Relaxed surfaces of In2ZnTiO6 (Pmmn)

Miller indices refer to the conventional cell with roughly a = 3.3 Å, b = 12.1 Å, c = 5.8 Å. A slab's termination, or an adsorbate's site, needn't be the most stable one. Unless it was free, the lattice is the bulk crystal's, which may come from another functional.

A (001) slab (8 In, 24 O, 4 Ti and 4 Zn atoms), relaxed in r2SCAN:
40
Lattice="3.3714 0 0 0 12.1687 0 0 0 25.3952" pbc="T T F"
O 0.843 7.206 7.372
O 0.843 11.047 7.372
Zn 0.843 9.127 7.513
In 2.529 6.349 8.346
In 2.529 11.904 8.346
O 2.529 3.042 8.394
O 2.529 9.127 8.614
O 0.843 0.968 9.171
Ti 0.843 3.042 9.168
O 0.843 5.116 9.171
O 2.529 7.132 10.385
Ti 2.529 9.127 10.389
O 2.529 11.121 10.385
O 0.843 3.042 10.967
O 0.843 9.127 11.208
In 0.843 0.101 11.265
In 0.843 5.983 11.265
Zn 2.529 3.042 12.073
O 2.529 1.049 12.221
O 2.529 5.035 12.221
O 0.843 7.134 13.174
O 0.843 11.119 13.174
Zn 0.843 9.127 13.322
In 2.529 6.185 14.13
In 2.529 12.068 14.13
O 2.529 3.042 14.187
O 2.529 9.127 14.428
O 0.843 1.048 15.01
Ti 0.843 3.042 15.006
O 0.843 5.037 15.01
O 2.529 7.052 16.224
Ti 2.529 9.127 16.227
O 2.529 11.201 16.224
O 0.843 3.042 16.782
In 0.843 0.265 17.049
In 0.843 5.82 17.049
O 0.843 9.127 17.001
Zn 2.529 3.042 17.882
O 2.529 1.122 18.023
O 2.529 4.962 18.023

A (012) slab (16 In, 48 O, 8 Ti and 8 Zn atoms), relaxed in r2SCAN:
80
Lattice="3.3714 0 0 0 25.0208 0 0 0 27.4404" pbc="T T F"
O 0.843 9.706 7.517
O 2.529 13.678 7.576
O 0.843 15.959 7.916
Zn 0.843 7.865 8.019
O 0.843 5.932 8.248
Ti 0.843 14.143 8.228
In 2.529 10.801 8.271
O 0.843 12.041 8.941
O 2.529 7.992 9.121
In 2.529 5.326 9.37
In 0.843 16.942 9.651
O 0.843 14.518 10.103
O 2.529 1.958 10.156
O 0.843 22.617 10.173
O 0.843 4.2 10.42
O 2.529 10.308 10.466
O 0.843 18.868 10.731
Zn 0.843 20.798 10.679
Ti 2.529 8.41 10.845
O 2.529 16.657 10.81
Ti 0.843 2.253 10.868
In 2.529 23.763 10.851
In 0.843 11.615 11.064
Zn 2.529 14.58 11.125
O 2.529 6.418 11.243
O 0.843 0.077 11.363
O 0.843 8.548 11.669
O 2.529 12.749 11.811
O 2.529 20.764 11.852
In 2.529 18.327 12.191
In 0.843 5.527 12.338
O 0.843 2.569 12.63
O 2.529 23.298 12.98
O 2.529 15.244 13.134
O 0.843 10.972 13.207
O 0.843 17.408 13.286
O 2.529 4.785 13.46
Ti 2.529 21.407 13.537
In 0.843 24.738 13.549
Zn 2.529 2.8 13.722
Zn 0.843 9.036 13.718
In 2.529 12.119 13.892
Ti 0.843 15.45 13.903
O 0.843 7.051 13.98
O 2.529 0.865 14.233
O 2.529 19.449 14.154
O 0.843 21.613 14.306
O 0.843 13.56 14.46
O 2.529 9.267 14.81
In 2.529 6.309 15.102
In 0.843 18.531 15.25
O 0.843 16.093 15.589
O 0.843 24.108 15.63
O 2.529 3.289 15.772
O 2.529 11.76 16.078
O 0.843 5.419 16.198
Zn 0.843 22.277 16.315
In 2.529 0.222 16.377
Ti 0.843 3.426 16.595
Ti 2.529 9.584 16.573
In 0.843 13.095 16.589
O 0.843 20.201 16.63
O 2.529 17.99 16.71
Zn 2.529 16.059 16.762
O 0.843 1.528 16.975
O 2.529 7.637 17.02
O 0.843 9.879 17.285
O 2.529 14.24 17.268
O 2.529 22.339 17.338
In 2.529 19.915 17.789
In 0.843 6.51 18.07
O 0.843 3.845 18.32
O 2.529 24.816 18.5
In 0.843 1.035 19.169
O 2.529 5.904 19.192
Ti 2.529 22.714 19.213
Zn 2.529 3.972 19.421
O 2.529 20.898 19.524
O 2.529 2.13 19.923
O 0.843 23.179 19.864
